Relaxed surfaces of CaKNi4P4 (P4/mmm)

Miller indices refer to the conventional cell with roughly a = 3.9 Å, c = 10.8 Å. A slab's termination, or an adsorbate's site, needn't be the most stable one. Unless it was free, the lattice is the bulk crystal's, which may come from another functional.

A (001) slab (2 Ca, 2 K, 8 Ni and 8 P atoms), relaxed in r2SCAN:
20
Lattice="5.4397 0 0 0 5.4397 0 0 0 26.6024" pbc="T T F"
K 2.72 0 8.088
P 0 0 9.776
P 2.72 2.72 9.776
Ni 1.359 1.361 10.915
Ni 4.081 1.361 10.915
Ni 1.359 4.078 10.915
Ni 4.081 4.078 10.915
P 2.72 0 12.064
P 0 2.72 12.068
Ca 0 0 13.301
Ca 2.72 2.72 13.301
P 2.72 0 14.535
P 0 2.72 14.538
Ni 1.361 1.359 15.688
Ni 4.078 1.359 15.688
Ni 1.361 4.081 15.688
Ni 4.078 4.081 15.688
P 0 0 16.827
P 2.72 2.72 16.827
K 0 2.72 18.514

A (103) slab (4 Ca, 4 K, 16 Ni and 16 P atoms), relaxed in r2SCAN with the first 18 atoms held:
40
Lattice="3.8464 0 0 0 15.9715 0 0 0 25.4056" pbc="T T F"
P 1.923 12.656 10.935
Ni 0 7.373 10.977
P 0 15.622 11.253
K 1.923 2.428 11.373
Ca 0 10.414 11.373
P 0 5.205 11.494
P 1.923 8.171 11.811
Ni 0 13.454 11.769
Ni 1.923 5.983 12.307
Ni 1.923 12.065 13.099
Ni 0 4.594 13.637
P 1.923 9.877 13.595
P 0 12.843 13.912
Ca 0 7.635 14.032
K 1.923 15.62 14.032
P 0 2.426 14.153
Ni 0 10.675 14.428
P 1.923 5.392 14.47
Ni 1.923 1.612 8.23
P 0 2.437 8.429
P 1.923 15.429 8.399
Ca 0 13.246 8.648
K 1.923 5.253 8.68
Ni 0 10.107 8.681
P 0 7.931 8.837
P 1.923 11.016 9.05
Ni 0 0.3 9.112
Ni 1.923 8.768 9.585
Ni 1.923 14.826 10.546
Ni 1.923 3.222 14.86
Ni 1.923 9.28 15.821
Ni 0 1.776 16.294
P 1.923 7.032 16.356
P 0 10.117 16.569
Ni 0 7.941 16.725
K 1.923 12.795 16.726
Ca 0 4.802 16.758
P 1.923 2.619 17.007
P 0 15.611 16.977
Ni 1.923 0.465 17.176

A (101) slab (3 Ca, 3 K, 12 Ni and 12 P atoms), relaxed in r2SCAN:
30
Lattice="3.8464 0 0 0 11.6932 0 0 0 25.645" pbc="T T F"
P 1.923 0.696 7.769
P 0 7.32 8.002
Ni 0 1.413 8.375
Ni 1.923 7.923 8.661
Ca 0 10.328 8.792
K 1.923 4.589 9.014
Ni 1.923 1.061 9.97
Ni 0 7.574 10.256
P 0 2.094 10.416
P 1.923 8.667 10.68
P 1.923 10.948 11.345
Ni 0 0.315 11.734
P 0 5.88 11.72
Ni 1.923 6.928 12.08
K 1.923 3.316 12.823
Ca 0 9.163 12.823
Ni 1.923 11.397 13.565
P 0 0.752 13.925
Ni 0 6.317 13.911
P 1.923 7.378 14.3
P 1.923 9.659 14.965
P 0 4.538 15.229
Ni 0 10.751 15.389
Ni 1.923 5.571 15.675
K 1.923 2.043 16.631
Ca 0 7.997 16.853
Ni 1.923 10.402 16.984
Ni 0 5.219 17.27
P 0 11.005 17.643
P 1.923 5.936 17.876

A (112) slab (5 Ca, 5 K, 20 Ni and 20 P atoms), relaxed in r2SCAN:
50
Lattice="5.4397 0 0 0 12.3095 0 0 0 27.0933" pbc="T T F"
P 0 3.048 7.756
P 0 10.21 8.128
K 2.72 4.984 8.281
Ca 2.72 11.266 8.458
Ni 1.2 1.618 8.766
Ni 4.239 1.618 8.766
Ni 1.221 8.605 9.009
Ni 4.219 8.605 9.009
P 0 12.172 9.268
P 0 6.838 9.433
P 2.72 1.984 10.216
P 2.72 8.826 10.524
Ni 1.384 0.309 10.957
Ni 4.056 0.309 10.957
K 0 3.817 11.11
Ni 1.413 7.095 11.125
Ni 4.026 7.095 11.125
Ca 0 9.891 11.252
P 2.72 10.983 11.658
P 2.72 5.488 11.928
P 0 0.782 12.637
P 0 7.322 12.811
Ni 1.384 11.545 13.392
Ni 4.056 11.545 13.392
K 2.72 2.549 13.547
Ca 2.72 8.704 13.547
Ni 1.384 5.863 13.701
Ni 4.056 5.863 13.701
P 0 10.086 14.282
P 0 4.316 14.456
P 2.72 11.919 15.165
P 2.72 6.425 15.435
Ca 0 7.517 15.842
K 0 1.281 15.984
Ni 1.413 10.313 15.969
Ni 4.026 10.313 15.969
Ni 1.384 4.789 16.137
Ni 4.056 4.789 16.137
P 2.72 8.582 16.569
P 2.72 3.114 16.877
P 0 10.57 17.661
P 0 5.236 17.826
Ni 1.221 8.802 18.084
Ni 4.219 8.802 18.084
Ni 1.2 3.48 18.328
Ni 4.239 3.48 18.328
Ca 2.72 6.141 18.635
K 2.72 0.114 18.812
P 0 7.198 18.965
P 0 2.05 19.337

A (112) slab (8 Ca, 8 K, 32 Ni and 32 P atoms), relaxed in r2SCAN:
80
Lattice="5.4397 0 0 0 12.3095 0 0 0 34.4129" pbc="T T F"
P 0 3.062 7.773
P 0 10.178 8.124
K 2.72 4.995 8.317
Ca 2.72 11.248 8.453
Ni 1.201 1.617 8.758
Ni 4.239 1.617 8.758
Ni 1.22 8.563 9.002
Ni 4.22 8.563 9.002
P 0 12.164 9.241
P 0 6.811 9.483
P 2.72 1.976 10.21
P 2.72 8.793 10.509
Ni 1.372 0.306 10.947
Ni 4.068 0.306 10.947
K 0 3.81 11.129
Ni 1.397 7.111 11.186
Ni 4.043 7.111 11.186
Ca 0 9.902 11.192
P 2.72 10.987 11.627
P 2.72 5.503 11.97
P 0 0.775 12.643
P 0 7.467 12.894
Ni 1.379 11.509 13.359
Ni 4.06 11.509 13.359
K 2.72 2.559 13.539
Ca 2.72 8.709 13.52
Ni 1.366 5.93 13.705
Ni 4.074 5.93 13.705
P 0 9.968 14.166
P 0 4.349 14.457
P 2.72 11.867 15.114
P 2.72 6.419 15.437
Ca 0 7.515 15.948
Ni 1.376 10.264 15.875
Ni 4.064 10.264 15.875
K 0 1.336 15.975
Ni 1.364 4.776 16.161
Ni 4.075 4.776 16.161
P 2.72 8.583 16.522
P 2.72 3.135 16.835
P 0 10.667 17.578
P 0 5.219 17.891
Ni 1.355 9.026 18.252
Ni 4.084 9.026 18.252
K 2.72 0.156 18.438
Ni 1.344 3.538 18.538
Ni 4.096 3.538 18.538
Ca 2.72 6.287 18.465
P 0 7.383 18.976
P 0 1.935 19.299
P 2.72 9.453 19.956
P 2.72 3.834 20.247
Ni 1.354 7.872 20.708
Ni 4.086 7.872 20.708
Ca 0 5.093 20.893
K 0 11.243 20.874
Ni 1.341 2.293 21.053
Ni 4.099 2.293 21.053
P 2.72 6.335 21.518
P 2.72 0.717 21.77
P 0 8.298 22.443
P 0 2.815 22.786
Ca 2.72 3.9 23.221
Ni 1.323 6.691 23.227
Ni 4.117 6.691 23.227
K 2.72 9.992 23.284
Ni 1.348 1.187 23.466
Ni 4.092 1.187 23.466
P 0 5.009 23.904
P 0 11.826 24.203
P 2.72 6.991 24.93
P 2.72 1.638 25.172
Ni 1.5 5.239 25.41
Ni 3.94 5.239 25.41
Ni 1.519 12.185 25.655
Ni 3.921 12.185 25.655
Ca 0 2.554 25.96
K 0 8.807 26.096
P 2.72 3.624 26.289
P 2.72 10.74 26.64

A (102) slab (8 Ca, 8 K, 32 Ni and 32 P atoms), relaxed in r2SCAN:
80
Lattice="7.6928 0 0 0 13.4579 0 0 0 28.1842" pbc="T T F"
Ca 0 0.258 7.916
Ni 0 10.6 8.409
Ni 3.846 10.581 8.391
P 1.932 11.536 8.668
P 5.761 11.536 8.668
P 3.846 8.448 8.905
P 0 8.452 8.902
K 1.917 5.69 9.253
K 5.776 5.69 9.253
Ni 1.919 1.948 9.503
Ni 5.774 1.948 9.503
P 0 2.863 9.468
Ni 1.924 9.386 9.471
Ni 5.769 9.386 9.471
P 3.846 2.83 9.556
P 1.932 13.331 10.105
P 5.761 13.331 10.105
Ni 0 0.858 10.736
Ni 3.846 0.862 10.659
Ca 3.846 11.269 11.047
Ni 0 8.169 11.109
Ni 3.846 8.164 11.112
Ca 0 11.273 11.069
P 1.924 9.097 11.722
P 5.769 9.097 11.722
P 0 6.14 11.976
P 3.846 6.122 11.954
Ni 1.925 13.262 12.338
Ni 5.768 13.262 12.338
K 1.91 3.433 12.477
K 5.783 3.433 12.477
Ni 1.929 7.055 12.646
Ni 5.764 7.055 12.646
P 3.846 0.696 12.942
P 0 0.687 12.987
P 1.921 11.264 13.318
P 5.772 11.264 13.318
Ni 0 12.167 14.018
Ni 3.846 12.176 13.991
Ca 0 9.055 14.091
Ca 3.846 9.066 14.093
Ni 0 5.945 14.193
Ni 3.846 5.954 14.166
P 1.925 6.857 14.866
P 5.767 6.857 14.866
P 0 3.968 15.242
P 3.846 3.976 15.197
Ni 1.918 11.066 15.538
Ni 5.775 11.066 15.538
K 1.936 1.23 15.707
K 5.757 1.23 15.707
Ni 1.922 4.859 15.846
Ni 5.771 4.859 15.846
P 0 11.999 16.23
P 3.846 11.981 16.208
P 1.922 9.024 16.463
P 5.77 9.024 16.463
Ca 3.846 6.848 17.115
Ca 0 6.852 17.137
Ni 0 9.957 17.072
Ni 3.846 9.952 17.076
Ni 3.846 3.806 17.448
Ni 0 3.801 17.525
P 1.914 4.79 18.08
P 5.779 4.79 18.08
P 0 1.833 18.628
P 3.846 1.8 18.716
Ni 1.927 2.716 18.681
Ni 5.766 2.716 18.681
Ni 1.922 8.735 18.713
Ni 5.77 8.735 18.713
K 1.929 12.431 18.932
K 5.764 12.431 18.932
P 0 9.673 19.279
P 3.846 9.669 19.282
P 1.915 6.585 19.516
P 5.778 6.585 19.516
Ni 0 7.54 19.794
Ni 3.846 7.521 19.775
Ca 3.846 4.405 20.268

A (102) slab (4 Ca, 4 K, 16 Ni and 16 P atoms), relaxed in r2SCAN with the first 14 atoms held:
40
Lattice="3.8464 0 0 0 13.4579 0 0 0 27.9093" pbc="T T F"
P 0 11.944 11.797
P 1.923 8.974 12.072
Ni 0 9.921 12.732
Ca 0 6.862 12.945
Ni 0 3.803 13.158
P 1.923 4.75 13.817
P 0 1.78 14.092
Ni 1.923 8.821 14.31
K 1.923 12.491 14.523
Ni 1.923 2.703 14.736
P 0 9.745 14.954
P 1.923 6.775 15.228
Ni 0 7.722 15.888
Ca 0 4.663 16.101
P 0 6.482 7.808
K 1.923 3.558 8.146
P 0 0.75 8.507
Ni 1.923 13.368 8.479
Ni 1.923 6.856 8.605
P 1.923 11.287 9.044
Ca 0 9.105 9.505
Ni 0 12.235 9.581
Ni 0 6.037 10.042
P 1.923 6.988 10.742
P 0 3.98 10.939
Ni 1.923 11.018 11.253
K 1.923 1.276 11.407
Ni 1.923 4.917 11.568
Ni 0 1.659 16.334
P 1.923 2.573 17.011
P 0 13.034 17.153
Ni 1.923 6.632 17.528
Ni 1.923 0.443 17.836
K 1.923 10.276 17.813
P 0 7.591 18.091
P 1.923 4.517 18.452
Ni 0 5.487 18.673
Ni 0 13.152 19.303
Ca 0 2.442 19.403
P 1.923 0.288 20.064

A (114) slab (6 Ca, 6 K, 24 Ni and 24 P atoms), relaxed in r2SCAN:
60
Lattice="5.4397 0 0 0 15.5014 0 0 0 26.9799" pbc="T T F"
P 0 5.24 7.877
P 0 1.658 8.154
Ni 1.227 3.444 8.232
Ni 4.213 3.444 8.232
Ca 2.72 6.17 8.537
K 0 13.821 8.494
P 0 10.3 9.142
P 0 6.763 9.571
Ni 1.194 8.594 9.64
Ni 4.246 8.594 9.64
Ni 1.419 1.368 9.807
Ni 4.021 1.368 9.807
P 2.72 3.207 9.75
P 2.72 15.045 9.877
K 2.72 11.727 10.53
Ca 0 4.001 10.73
P 2.72 8.453 11.123
Ni 1.37 6.654 11.325
Ni 4.07 6.654 11.325
P 0 1.164 11.523
P 2.72 4.889 11.459
Ni 1.355 14.917 11.645
Ni 4.084 14.917 11.645
P 0 13.177 11.899
Ca 2.72 2.115 12.583
K 0 9.876 12.578
P 0 6.57 13.088
Ni 1.389 4.861 13.285
Ni 4.05 4.861 13.285
P 2.72 14.717 13.388
P 0 3.154 13.592
Ni 1.331 13.011 13.695
Ni 4.109 13.011 13.695
P 2.72 11.301 13.892
Ca 0 0.255 14.397
K 2.72 7.996 14.402
P 2.72 4.695 15.081
Ni 1.365 2.955 15.335
Ni 4.075 2.955 15.335
P 2.72 1.206 15.457
P 0 12.983 15.521
Ni 1.35 11.218 15.655
Ni 4.089 11.218 15.655
P 0 9.418 15.857
Ca 2.72 13.871 16.25
K 0 6.145 16.45
P 0 2.827 17.103
Ni 1.301 1.002 17.173
Ni 4.139 1.002 17.173
P 0 14.665 17.23
Ni 1.526 9.277 17.339
Ni 3.914 9.277 17.339
P 2.72 11.108 17.408
P 2.72 7.572 17.838
Ca 0 11.702 18.443
K 2.72 4.05 18.486
Ni 1.493 14.428 18.748
Ni 3.946 14.428 18.748
P 2.72 0.712 18.826
P 2.72 12.632 19.103

A (203) slab (7 Ca, 7 K, 28 Ni and 28 P atoms), relaxed in r2SCAN with the first 27 atoms held:
70
Lattice="3.8464 0 0 0 24.9178 0 0 0 28.5476" pbc="T T F"
K 1.923 2.222 11.964
Ni 0 11.013 12.218
P 1.923 19.371 12.245
Ni 1.923 23.472 12.218
P 0 24.47 12.739
Ca 0 8.006 12.816
P 0 16.459 12.894
Ni 0 4.998 13.415
Ni 1.923 17.457 13.415
P 1.923 21.559 13.388
K 1.923 13.79 13.669
P 1.923 6.021 13.949
Ni 1.923 10.123 13.922
Ni 0 22.581 13.922
P 0 11.12 14.444
Ca 0 19.574 14.521
P 0 3.11 14.598
Ni 1.923 4.108 15.12
P 1.923 8.209 15.093
Ni 0 16.567 15.12
K 1.923 0.44 15.373
Ni 0 9.232 15.627
Ni 1.923 21.691 15.627
P 1.923 17.589 15.654
P 0 22.689 16.148
Ca 0 6.224 16.226
P 0 14.678 16.303
P 0 6.923 7.777
P 1.923 11.954 8.324
K 1.923 4.081 8.475
Ni 1.923 7.411 8.517
Ca 0 9.767 9.041
Ni 0 12.576 9.025
P 0 1.331 9.174
Ni 1.923 0.492 9.257
P 0 18.473 9.416
Ni 0 6.813 10.047
K 1.923 15.601 10.038
P 1.923 23.403 10.024
Ni 1.923 18.952 10.152
Ni 0 24.416 10.501
P 1.923 7.851 10.62
Ni 1.923 11.983 10.559
Ca 0 21.305 10.786
P 0 12.951 11.135
P 0 4.884 11.194
Ni 1.923 5.889 11.699
P 1.923 10.007 11.658
Ni 0 18.35 11.696
P 1.923 19.733 16.72
Ni 0 3.269 16.838
Ni 1.923 15.657 16.847
K 1.923 12.018 17.239
Ni 0 20.78 17.287
P 1.923 4.259 17.391
Ni 1.923 8.371 17.384
P 0 9.396 17.832
P 0 1.307 17.92
Ca 0 17.878 18.334
Ni 0 15.086 18.401
Ni 1.923 2.257 18.484
P 1.923 6.389 18.577
Ni 0 7.379 18.666
Ni 1.923 20.226 18.82
K 1.923 23.57 18.966
P 1.923 15.731 19.081
P 0 20.731 19.557
Ca 0 4.448 19.782
Ni 0 1.707 20.036
P 1.923 2.394 20.714
